Relaxed structures from a DFT study of an O vacancy in amorphous In-Zn oxide (In:Zn = 5:1)

They can include metastable forms and reference structures, such as a clean host or a free molecule. Learned potentials proposed many of the starting structures, and made any amorphous part.

A periodic cell (In60O101Zn12), relaxed in HSE06:
173
Lattice="13.2563 0 0 0 13.2563 0 0 0 13.2563" pbc="T T T"
O 3.24 12.3 0.01
O 10.209 1.707 0.113
O 2.413 1.897 0.108
In 11.87 6.134 0.197
In 1.493 8.283 0.333
O 10.75 11.995 0.652
In 1.062 3.601 0.766
O 7.427 7.234 0.843
O 11.305 8.209 0.888
In 11.976 0.58 1.017
In 4.127 0.834 0.991
O 3.114 9.684 1.002
O 0.137 9.947 0.96
O 7.809 3.75 1.137
In 3.965 5.214 1.142
O 9.939 5.88 1.07
Zn 9.316 8.155 1.11
O 0.721 13.044 1.194
O 2.911 6.988 1.265
In 1.741 11.252 1.332
In 6.494 11.148 1.571
O 13.121 2.267 1.883
O 4.949 3.431 1.918
O 13.004 5.136 1.942
In 9.328 2.411 1.951
O 5.345 12.815 2.338
O 2.342 4.304 2.374
In 3.857 8.463 2.484
O 0.893 7.904 2.589
O 10.592 0.748 2.694
Zn 1.371 6.026 2.692
In 12.316 8.767 2.693
O 3.113 1.179 2.824
In 6.807 7.202 2.847
O 5.873 9.298 2.769
O 7.984 11.759 2.842
In 10.073 11.863 2.768
O 4.851 6.505 3.003
O 8.754 7.891 3.039
O 10.649 9.92 3.025
In 1.009 0.829 3.062
In 6.699 3.721 3.06
In 9.678 5.822 3.132
O 7.683 1.884 3.151
O 10.33 3.807 3.179
In 12.372 3.696 3.328
O 2.466 11.283 3.271
In 3.601 3.131 3.528
O 7.675 5.442 3.618
O 12.843 12.564 3.6
In 6.976 0.085 3.785
O 11.182 7.13 4.041
In 3.858 12.669 4.014
O 13.03 1.99 4.508
Zn 1.386 8.167 4.524
O 3.266 8.625 4.467
In 9.798 8.801 4.593
In 11.474 0.515 4.735
O 5.265 3.72 4.682
O 1.952 6.165 4.709
O 13.168 9.463 4.691
In 0.897 11.378 4.672
In 6.162 9.67 4.848
O 10.261 12.136 4.843
O 5.516 11.581 4.916
O 1.987 0.008 4.96
In 4.035 6.718 4.98
O 4.961 0.78 5.297
O 2.443 2.97 5.331
O 12.613 4.669 5.25
O 5.786 7.835 5.575
O 8.122 9.703 5.578
O 7.856 0.063 5.679
In 1.333 4.62 6.023
In 11.585 6.392 5.99
In 0.948 1.328 6.182
O 8.02 3.683 6.175
O 10.617 1.789 6.276
O 9.542 7.012 6.274
In 9.033 11.496 6.328
In 3.851 1.963 6.513
In 6.042 4.433 6.468
O 10.512 9.616 6.488
Zn 11.78 3.348 6.639
O 1.236 10.74 6.635
O 12.705 13.138 6.632
In 5.944 12.712 6.723
In 8.436 1.795 6.782
O 4.424 5.818 6.788
In 12.582 9.623 6.813
O 12.952 7.571 6.971
In 8.96 5.21 7.289
O 0.298 2.93 7.378
O 11.021 4.894 7.522
O 7.049 5.872 7.593
In 8.86 8.539 7.551
In 5.597 7.383 7.697
O 7.336 11.506 7.718
O 2.441 1.092 7.77
O 4.746 3.288 7.765
O 1.959 5.427 7.764
In 2.852 10.303 7.824
O 4.487 11.736 7.936
In 11.186 0.582 8.011
O 6.774 0.994 7.958
Zn 0.452 12.215 8.109
O 9.973 12.09 8.167
O 7.026 8.689 8.446
O 4.281 8.908 8.431
In 0.865 6.939 8.578
O 9.386 1.416 8.684
O 12.559 10.671 8.663
In 3.595 4.851 8.953
O 1.58 8.818 9.036
O 7.484 3.547 9.066
In 6.039 10.418 9.106
In 1.158 2.045 9.203
O 1.927 11.587 9.237
O 12.845 0.612 9.284
In 5.827 2.293 9.339
O 9.198 6.022 9.266
In 8.183 12.903 9.259
O 9.785 8.957 9.357
O 5.249 6.18 9.587
In 10.738 10.721 9.701
In 3.638 12.692 9.749
In 11.051 5.292 9.874
In 7.222 5.495 9.943
O 12.984 5.886 9.864
O 1.917 3.665 10.176
O 5.336 0.485 10.261
In 3.325 8.361 10.266
In 8.863 2.733 10.402
O 2.701 6.348 10.357
O 7.522 11.251 10.378
O 10.801 3.332 10.506
O 4.687 3.651 10.46
In 0.631 10.226 10.491
O 4.44 10.809 10.527
O 2.429 0.964 10.683
O 10.43 12.423 10.924
Zn 12.248 13.086 11.006
O 8.109 0.915 11.093
In 9.491 7.906 11.079
O 11.916 9.688 11.174
In 1.09 5.333 11.387
Zn 4.559 6.05 11.476
O 7.653 6.974 11.468
In 3.305 2.768 11.664
O 7.769 4.116 11.651
O 10.595 6.292 11.713
O 0.348 11.89 11.71
O 2.127 9.361 11.754
Zn 6.368 0.33 11.918
O 4.619 8.068 11.879
Zn 11.668 2.783 12.116
Zn 7.759 10.613 12.145
O 12.724 1.176 12.348
In 1.476 0.212 12.442
In 4.073 10.278 12.483
O 12.852 4.232 12.585
In 9.358 13.163 12.569
O 0.392 6.87 12.66
Zn 6.376 7.976 12.651
O 9.261 9.401 12.651
O 5.302 1.752 12.811
O 2.577 4.527 12.776
O 5.464 5.252 12.963
Zn 6.296 3.422 13.055
In 8.261 5.502 13.129
O 6.114 10 13.149
In 11.507 10.102 13.126
O 7.48 12.397 13.153

A periodic cell (In60O101Zn12), relaxed in r2SCAN:
173
Lattice="13.2563 0 0 0 13.2563 0 0 0 13.2563" pbc="T T T"
O 3.13 12.239 0.01
O 10.017 1.623 0.145
O 2.385 1.949 0.125
In 11.874 6.186 0.157
In 1.498 8.301 0.359
In 1.003 3.58 0.676
O 10.749 12.03 0.653
O 7.397 7.365 0.833
O 11.341 8.27 0.836
In 11.854 0.704 0.956
O 9.91 5.94 0.995
O 3.103 9.687 1.042
O 7.759 3.75 1.139
In 4.02 5.178 1.053
Zn 9.336 8.288 1.133
O 0.189 9.953 1.05
In 4.198 1.255 1.217
O 2.865 6.926 1.245
O 0.658 13.073 1.188
In 6.375 11.182 1.53
In 1.753 11.299 1.472
O 13.023 2.337 1.851
In 9.244 2.418 1.97
O 4.802 3.278 2.007
O 12.984 5.284 1.996
O 2.316 4.295 2.082
In 3.97 8.359 2.351
O 5.24 12.896 2.397
O 10.453 0.772 2.688
Zn 1.437 6.063 2.708
O 0.964 7.964 2.704
In 12.291 8.691 2.738
O 5.874 9.335 2.737
O 7.959 11.811 2.688
O 4.949 6.451 2.786
In 10.077 11.827 2.753
O 3.002 1.299 2.942
In 6.865 7.247 2.866
In 0.889 0.894 3.022
In 6.602 3.77 3.009
O 8.815 7.866 3.014
O 10.617 9.874 3.039
In 9.701 5.831 3.072
O 7.555 1.917 3.172
O 10.319 3.822 3.177
In 12.381 3.802 3.341
O 2.293 11.147 3.494
O 12.642 12.626 3.478
O 7.689 5.433 3.587
In 3.329 3.391 3.68
In 6.971 0.044 3.756
O 11.225 7.135 4
In 3.722 12.757 4.143
Zn 1.665 9.049 4.209
O 2.413 5.482 4.429
O 3.44 8.49 4.395
O 12.883 2.024 4.483
O 5.12 4.181 4.577
In 9.719 8.789 4.65
In 11.296 0.561 4.671
O 13.104 9.59 4.708
In 4.18 6.499 4.842
In 6.018 9.671 4.841
O 10.159 12.112 4.835
O 1.798 0.068 4.884
In 0.551 11.62 4.861
O 5.418 11.631 4.918
O 12.722 4.674 5.295
O 8.016 9.824 5.333
O 2.24 2.915 5.435
O 5.86 7.698 5.442
O 4.683 0.838 5.591
O 7.75 0.078 5.67
In 11.633 6.391 5.94
O 8.022 3.6 6.061
O 9.522 6.977 6.147
In 0.786 1.368 6.155
O 10.523 1.789 6.205
In 1.535 4.815 6.273
In 6.084 4.371 6.373
In 8.972 11.419 6.359
Zn 11.713 3.378 6.503
O 12.682 12.941 6.49
O 10.388 9.595 6.579
O 1.256 10.718 6.67
In 8.466 1.752 6.824
In 5.898 12.772 6.766
In 3.558 2.041 6.871
O 4.287 5.814 6.894
In 12.528 9.651 6.853
In 8.941 5.135 7.167
O 12.635 7.641 7.191
O 10.983 4.89 7.446
O 7.032 5.826 7.495
O 12.925 2.383 7.615
In 5.619 7.363 7.628
O 5.086 3.149 7.709
O 7.308 11.505 7.714
O 2.155 0.737 7.773
In 9.014 8.242 7.778
In 2.831 10.218 7.898
O 4.471 11.68 7.95
In 11.338 0.701 7.979
O 6.935 0.931 8.074
O 2.37 3.53 8.053
O 10.01 12.155 8.126
Zn 0.566 12.242 8.151
In 1.016 6.776 8.26
O 7.063 8.657 8.327
O 4.334 8.852 8.455
O 9.527 1.457 8.74
O 12.582 10.666 8.703
In 3.874 4.78 8.803
O 9.247 6.282 9.031
O 1.596 8.704 9
O 7.714 3.624 9.065
In 6.082 10.38 9.078
In 1.132 2.018 9.176
In 8.292 12.906 9.297
O 12.883 0.365 9.365
In 6.058 2.303 9.409
O 1.935 11.463 9.367
O 9.629 9.113 9.513
O 5.364 6.121 9.65
In 11.11 5.447 9.701
O 13.094 5.85 9.679
In 10.737 10.794 9.663
In 3.646 12.627 9.756
In 7.391 5.586 9.938
O 2.602 6.185 9.874
O 5.295 0.523 10.234
In 3.323 8.172 10.252
O 10.981 3.467 10.379
O 4.663 3.562 10.416
O 7.494 11.284 10.396
In 9.076 2.739 10.468
In 0.585 10.109 10.478
O 4.506 10.779 10.535
O 2.441 0.867 10.696
O 1.161 3.262 10.812
O 10.319 12.436 10.947
O 8.038 0.993 11.084
Zn 12.177 13.012 11.059
O 11.795 9.593 11.184
In 1.118 5.407 11.297
In 9.687 8.09 11.284
Zn 12.428 2.903 11.478
Zn 4.603 5.76 11.51
O 7.774 7.047 11.475
In 3.241 2.686 11.607
O 7.883 4.135 11.637
O 10.731 6.368 11.582
O 2.143 9.288 11.722
O 0.178 11.728 11.847
Zn 6.271 0.284 11.874
O 4.546 7.784 11.888
Zn 7.659 10.583 12.139
O 12.723 1.181 12.302
O 2.919 4.716 12.435
In 1.45 0.138 12.455
In 3.947 10.349 12.463
O 12.873 4.386 12.64
O 0.416 6.951 12.568
Zn 6.322 7.96 12.587
In 9.226 13.132 12.606
O 5.293 1.782 12.785
O 9.197 9.534 12.779
Zn 6.45 3.325 12.905
O 5.696 5.177 13.034
O 5.984 9.974 13.115
In 11.693 10.257 13.13
O 7.314 12.394 13.117
In 8.132 5.571 13.177

A periodic cell (In60O101Zn12), relaxed in HSE06:
173
Lattice="13.2563 0 0 0 13.2563 0 0 0 13.2563" pbc="T T T"
O 2.403 1.962 0.122
In 11.88 6.202 0.139
O 10.022 1.581 0.185
In 1.516 8.288 0.353
In 0.978 3.589 0.704
O 10.783 12.005 0.662
O 7.393 7.333 0.803
O 11.354 8.316 0.809
In 11.874 0.686 0.972
In 4 5.203 1.048
O 9.93 5.986 0.981
O 3.108 9.65 1.037
Zn 9.346 8.309 1.105
O 0.24 9.939 1.058
O 7.792 3.777 1.157
O 0.677 13.068 1.198
In 4.231 1.368 1.251
O 2.854 6.935 1.292
In 6.364 11.211 1.523
In 1.795 11.297 1.451
O 13.039 2.312 1.863
In 9.258 2.4 1.98
O 4.824 3.342 2.035
O 12.988 5.216 1.984
O 2.335 4.283 2.07
In 3.93 8.386 2.418
O 5.271 12.946 2.388
O 10.488 0.747 2.704
Zn 1.425 6.023 2.703
O 0.875 7.894 2.729
In 12.263 8.71 2.709
O 7.953 11.817 2.676
In 10.064 11.825 2.748
O 4.949 6.504 2.824
In 6.862 7.269 2.807
O 5.848 9.351 2.761
O 3.02 1.352 2.949
In 0.913 0.88 3.032
In 6.631 3.793 3.023
In 9.692 5.846 3.043
O 8.8 7.898 2.987
O 10.312 3.839 3.139
O 10.624 9.889 3.068
O 7.563 1.93 3.161
In 12.359 3.769 3.344
O 2.395 11.272 3.432
O 12.708 12.6 3.522
O 7.693 5.474 3.568
In 3.337 3.439 3.705
In 7 0.054 3.751
O 11.186 7.13 3.996
In 3.761 12.812 4.124
Zn 1.523 8.77 4.349
O 2.436 5.468 4.437
O 3.331 8.43 4.422
O 12.879 2.009 4.476
O 5.152 4.186 4.594
In 9.718 8.784 4.642
In 11.34 0.503 4.692
O 13.098 9.603 4.713
In 6.063 9.709 4.844
In 0.698 11.577 4.81
O 10.118 12.124 4.821
O 1.826 0.096 4.898
In 4.193 6.505 4.872
O 5.445 11.656 4.909
O 12.702 4.672 5.276
O 8.041 9.817 5.345
O 2.231 2.926 5.435
O 5.773 7.792 5.517
O 4.674 0.839 5.619
O 7.736 0.104 5.667
In 11.632 6.392 5.927
In 0.763 1.362 6.147
O 8.021 3.604 6.11
O 10.522 1.763 6.192
O 9.528 7.007 6.169
In 1.52 4.812 6.272
In 6.077 4.353 6.407
In 8.982 11.421 6.363
Zn 11.693 3.374 6.499
O 12.668 12.95 6.504
O 10.391 9.605 6.571
O 1.28 10.712 6.66
In 8.471 1.745 6.822
In 12.517 9.684 6.842
In 5.897 12.777 6.763
In 3.524 2.035 6.864
O 4.299 5.81 6.907
In 8.937 5.172 7.149
O 12.705 7.667 7.078
O 10.97 4.907 7.421
O 7.026 5.831 7.483
O 12.916 2.388 7.603
O 5.058 3.127 7.702
In 5.615 7.368 7.651
O 7.301 11.499 7.682
O 2.121 0.747 7.761
In 9 8.27 7.771
In 2.841 10.227 7.908
In 11.333 0.694 7.97
O 4.478 11.688 7.971
O 6.935 0.921 8.08
O 2.362 3.519 8.052
O 9.995 12.147 8.142
Zn 0.575 12.256 8.143
In 0.994 6.775 8.248
O 7.065 8.657 8.352
O 4.328 8.855 8.473
O 9.526 1.458 8.723
O 12.585 10.673 8.69
In 3.851 4.771 8.793
O 9.23 6.238 9.037
O 1.596 8.698 8.984
O 7.642 3.593 9.108
In 6.079 10.391 9.066
In 1.114 2.017 9.155
In 8.281 12.905 9.285
O 12.869 0.379 9.358
In 6.005 2.28 9.399
O 1.947 11.464 9.367
O 9.712 9.065 9.49
O 5.356 6.084 9.646
In 11.09 5.439 9.713
O 13.062 5.886 9.679
In 10.749 10.785 9.667
In 3.661 12.61 9.807
In 7.376 5.559 9.941
O 2.584 6.176 9.869
In 3.301 8.153 10.233
O 5.302 0.517 10.264
In 9.048 2.729 10.447
O 4.602 3.531 10.401
O 10.943 3.474 10.402
O 7.519 11.263 10.357
In 0.6 10.117 10.462
O 4.533 10.786 10.549
O 2.43 0.862 10.7
O 1.126 3.263 10.78
O 10.356 12.402 10.967
O 8.086 0.965 11.084
Zn 12.202 13.016 11.059
O 11.837 9.619 11.177
In 1.091 5.409 11.284
In 9.649 8.076 11.269
Zn 12.404 2.899 11.493
Zn 4.574 5.752 11.498
O 7.763 7.019 11.458
In 3.159 2.716 11.583
O 10.729 6.388 11.578
O 7.899 4.137 11.652
O 2.137 9.262 11.704
Zn 6.307 0.316 11.902
O 4.537 7.794 11.859
O 0.19 11.723 11.857
Zn 7.626 10.587 12.12
O 12.727 1.177 12.319
O 2.88 4.733 12.428
In 3.945 10.3 12.449
In 1.462 0.136 12.469
O 12.878 4.389 12.636
O 0.428 6.936 12.59
Zn 6.314 7.939 12.569
In 9.26 13.109 12.6
O 9.137 9.492 12.735
O 5.363 1.78 12.847
Zn 6.463 3.358 12.935
O 5.653 5.183 13.032
O 5.969 9.986 13.136
In 11.795 10.296 13.104
O 7.357 12.378 13.109
In 8.171 5.568 13.165
O 3.094 12.164 13.198

A periodic cell (In60O101Zn12), relaxed in r2SCAN:
173
Lattice="13.2563 0 0 0 13.2563 0 0 0 13.2563" pbc="T T T"
O 2.47 1.879 0.131
In 1.457 8.144 0.221
In 11.902 5.801 0.251
In 1.03 3.389 0.695
O 7.731 7.403 0.695
O 10.738 12.096 0.71
O 9.973 4.803 0.86
In 11.957 0.582 1.036
O 2.956 9.506 1.009
O 0.023 9.67 1.036
In 4.024 5.226 1.094
O 0.707 12.955 1.197
In 4.297 1.379 1.288
O 7.638 2.668 1.31
O 2.725 6.881 1.33
Zn 9.462 8.537 1.434
In 1.674 11.124 1.378
O 11.048 7.246 1.531
In 6.348 11.242 1.627
In 9.655 2.77 1.668
O 13.083 2.191 1.915
O 2.389 4.181 2.007
O 13.055 5.003 1.977
O 4.899 3.307 2.104
O 5.279 12.977 2.393
O 10.456 0.863 2.648
Zn 1.442 5.918 2.641
In 6.853 7.039 2.572
In 3.682 8.425 2.589
O 7.964 12.05 2.628
O 5.7 9.379 2.703
In 10.036 11.75 2.734
O 4.884 6.556 2.755
In 12.262 8.502 2.844
In 9.872 5.854 2.884
O 10.513 9.71 2.897
O 3.024 1.28 2.951
O 7.775 5.196 3.002
O 0.876 7.732 3.037
In 0.971 0.73 3.083
O 8.709 7.709 3.136
In 6.756 3.417 3.193
O 2.417 11.184 3.313
In 12.436 3.651 3.432
O 10.39 3.848 3.371
In 7.212 0.568 3.497
O 12.722 12.453 3.511
In 3.399 3.364 3.676
In 3.788 12.73 4.087
O 11.212 7.125 4.25
O 2.504 5.329 4.353
O 12.92 1.878 4.498
In 11.347 0.452 4.645
O 5.187 4.249 4.627
O 3.227 8.296 4.616
In 9.639 8.665 4.738
In 0.791 11.313 4.723
In 4.239 6.417 4.848
In 6.027 9.631 4.768
O 10.213 12.021 4.772
Zn 1.322 8.029 4.919
O 13.037 9.422 4.907
O 1.833 13.17 4.943
O 8.018 9.943 5.086
O 5.101 11.415 5.131
O 2.196 2.76 5.311
O 12.705 4.572 5.346
O 5.877 7.675 5.437
O 7.763 0.104 5.526
O 4.679 0.864 5.542
O 10.499 1.747 6.128
O 7.967 3.658 6.055
In 1.473 4.672 6.067
In 11.786 6.428 6.13
In 0.751 1.219 6.181
O 9.481 7.008 6.251
In 8.933 11.445 6.266
O 0.903 6.696 6.409
Zn 11.632 3.331 6.506
In 6.028 4.389 6.485
O 10.251 9.681 6.609
In 5.875 12.767 6.624
O 12.591 12.914 6.566
In 8.451 1.753 6.702
O 1.248 10.77 6.73
In 3.498 2.022 6.785
O 4.279 5.872 6.948
In 12.378 9.749 6.916
In 8.928 5.18 7.149
O 10.968 4.863 7.473
O 12.882 2.355 7.605
O 6.99 5.844 7.613
In 5.625 7.452 7.552
O 7.292 11.556 7.588
O 4.915 3.172 7.712
O 12.073 7.814 7.705
O 2.132 0.834 7.822
O 2.192 3.762 7.815
In 9.145 8.232 7.911
In 2.893 10.314 7.873
In 11.31 0.708 7.976
O 6.87 0.997 7.966
O 4.526 11.757 8.062
O 9.959 12.21 8.142
Zn 0.591 12.248 8.171
O 7.128 8.675 8.258
In 0.686 7.085 8.482
O 4.401 8.952 8.499
O 9.474 1.542 8.662
O 12.568 10.756 8.749
In 3.704 4.834 8.788
O 1.67 8.823 8.976
In 6.15 10.398 8.967
O 7.584 3.705 9.083
O 9.245 6.237 9.063
In 1.046 2.063 9.199
In 8.203 13.005 9.178
In 5.978 2.36 9.329
O 12.89 0.391 9.383
O 2.013 11.494 9.434
O 9.605 9.175 9.631
O 13.003 5.748 9.72
O 2.393 6.252 9.727
O 5.196 6.266 9.74
In 10.696 10.866 9.663
In 11.03 5.397 9.763
In 7.294 5.715 9.879
In 3.756 12.624 9.899
In 3.441 8.014 10.195
O 7.67 11.289 10.229
O 5.351 0.653 10.31
In 8.951 2.793 10.398
O 4.669 3.693 10.364
In 0.639 10.112 10.447
O 10.865 3.458 10.494
O 1.604 3.364 10.619
O 2.493 0.834 10.735
O 4.878 10.966 10.755
O 8.127 0.992 11.07
O 11.892 9.486 11.128
O 10.491 12.337 11.134
Zn 12.284 13.049 11.081
In 1.125 5.278 11.279
O 7.849 7.204 11.339
In 9.937 8.252 11.403
Zn 4.724 5.528 11.539
In 3.366 2.655 11.616
O 2.134 9.12 11.643
O 7.867 4.207 11.683
O 10.551 6.292 11.779
Zn 6.726 11.154 11.812
O 4.634 8.031 11.921
O 0.162 11.638 11.927
Zn 6.342 0.668 11.977
Zn 11.763 2.682 11.976
O 12.873 1.137 12.366
O 3.027 4.789 12.414
In 1.553 0.083 12.482
Zn 6.464 8.021 12.545
In 3.95 10.101 12.47
O 12.92 4.126 12.573
O 0.305 6.754 12.568
In 9.248 13.149 12.617
O 5.243 2.036 12.794
In 8.609 5.78 12.835
In 11.775 10.483 12.976
Zn 6.6 3.499 13.148
O 9.862 9.483 13.068
O 3.052 11.97 13.135
O 7.254 12.581 13.101
O 10.338 1.693 13.18
O 5.756 5.286 13.168
O 6.033 10.032 13.209

A periodic cell (In60O101Zn12), relaxed in HSE06:
173
Lattice="13.2563 0 0 0 13.2563 0 0 0 13.2563" pbc="T T T"
O 2.462 1.87 0.133
In 1.457 8.146 0.231
In 11.932 5.794 0.268
In 1.036 3.377 0.711
O 7.745 7.349 0.675
O 10.737 12.088 0.717
O 9.998 4.803 0.844
In 11.957 0.575 1.043
O 2.946 9.5 1.012
O 0.026 9.67 1.034
In 3.995 5.233 1.08
O 0.692 12.937 1.208
In 4.291 1.409 1.3
O 7.653 2.691 1.302
O 2.734 6.893 1.348
Zn 9.47 8.507 1.436
In 1.673 11.117 1.386
O 11.062 7.218 1.556
In 6.321 11.281 1.621
In 9.656 2.772 1.658
O 13.103 2.171 1.924
O 2.402 4.179 2.004
O 13.071 4.973 1.985
O 4.903 3.312 2.123
O 5.269 13.008 2.387
In 6.899 6.901 2.524
O 10.473 0.859 2.643
Zn 1.444 5.921 2.646
In 3.734 8.441 2.567
O 7.948 12.066 2.619
O 4.922 6.585 2.749
O 5.643 9.497 2.706
In 10.008 11.741 2.729
In 9.902 5.833 2.881
In 12.235 8.504 2.865
O 10.489 9.699 2.908
O 3.019 1.294 2.955
O 7.822 5.122 3.033
O 0.816 7.707 3.043
In 0.981 0.711 3.089
O 8.697 7.663 3.132
In 6.759 3.368 3.195
O 10.42 3.839 3.339
O 2.406 11.236 3.311
In 12.451 3.626 3.431
In 7.214 0.565 3.518
O 12.747 12.454 3.55
In 3.41 3.383 3.68
In 3.794 12.753 4.096
O 11.184 7.122 4.276
O 2.53 5.336 4.353
O 12.923 1.871 4.502
In 11.353 0.445 4.635
O 5.207 4.272 4.629
O 3.213 8.282 4.562
In 9.601 8.638 4.741
In 6.03 9.665 4.743
In 0.816 11.323 4.745
In 4.25 6.442 4.844
O 10.188 12.042 4.755
Zn 1.318 8.029 4.902
O 13.045 9.443 4.918
O 1.845 13.185 4.958
O 8.017 9.943 5.074
O 5.108 11.442 5.131
O 2.204 2.775 5.302
O 12.717 4.571 5.332
O 7.759 0.112 5.537
O 5.833 7.742 5.463
O 4.669 0.863 5.573
In 1.479 4.68 6.047
O 10.501 1.734 6.119
O 7.975 3.661 6.11
In 11.801 6.421 6.128
In 0.749 1.221 6.18
O 9.453 7.033 6.274
In 8.93 11.442 6.255
O 0.913 6.688 6.414
Zn 11.636 3.329 6.497
In 6.036 4.404 6.484
O 10.238 9.68 6.603
In 5.871 12.769 6.633
O 12.598 12.921 6.575
In 8.456 1.749 6.703
O 1.271 10.761 6.735
In 3.49 2.046 6.777
O 4.303 5.893 6.944
In 12.361 9.737 6.905
In 8.93 5.204 7.148
O 10.965 4.874 7.444
O 12.88 2.352 7.6
O 6.991 5.858 7.614
In 5.629 7.47 7.553
O 7.288 11.55 7.57
O 4.918 3.182 7.689
O 12.097 7.807 7.678
O 2.13 0.876 7.817
O 2.201 3.798 7.79
In 9.121 8.25 7.92
In 2.889 10.309 7.904
In 11.306 0.705 7.96
O 6.877 0.99 7.974
O 4.525 11.749 8.08
O 9.953 12.212 8.143
Zn 0.574 12.23 8.169
O 7.117 8.684 8.286
In 0.694 7.085 8.477
O 4.39 8.943 8.519
O 9.478 1.547 8.648
O 12.56 10.733 8.735
In 3.705 4.85 8.763
O 1.664 8.814 8.996
In 6.139 10.415 8.965
O 7.542 3.701 9.115
O 9.254 6.215 9.065
In 1.026 2.052 9.189
In 8.205 13.007 9.167
In 5.951 2.356 9.306
O 12.87 0.392 9.373
O 2.007 11.493 9.437
O 9.645 9.167 9.625
O 12.999 5.773 9.726
O 2.4 6.249 9.733
In 10.704 10.873 9.654
In 11.038 5.392 9.761
O 5.206 6.228 9.761
In 7.298 5.72 9.876
In 3.755 12.62 9.914
In 3.435 8.007 10.213
O 7.645 11.307 10.212
O 5.331 0.674 10.31
O 4.606 3.658 10.335
In 8.935 2.799 10.38
O 10.835 3.475 10.516
In 0.645 10.111 10.456
O 1.566 3.339 10.609
O 2.481 0.805 10.756
O 4.867 10.984 10.766
O 8.143 1 11.053
O 11.904 9.502 11.133
O 10.489 12.322 11.134
Zn 12.284 13.046 11.079
In 1.12 5.261 11.272
O 7.878 7.2 11.326
In 9.98 8.263 11.397
Zn 4.708 5.424 11.515
In 3.33 2.627 11.605
O 7.871 4.222 11.687
O 2.129 9.112 11.652
O 10.588 6.311 11.775
Zn 6.714 11.177 11.809
O 4.65 8.088 11.9
O 0.157 11.637 11.92
Zn 6.35 0.703 11.968
Zn 11.76 2.687 11.99
O 12.859 1.122 12.376
O 2.995 4.758 12.411
In 1.539 0.069 12.501
Zn 6.476 8.002 12.521
In 3.949 10.104 12.476
O 12.934 4.116 12.591
O 0.335 6.728 12.596
In 9.257 13.158 12.602
O 5.228 2.043 12.801
In 8.675 5.778 12.791
In 11.786 10.487 12.98
O 9.9 9.45 13.076
O 3.019 11.945 13.136
O 7.274 12.606 13.078
O 10.337 1.682 13.192
Zn 6.598 3.513 13.155
O 5.709 5.278 13.17
O 6.031 10.065 13.218
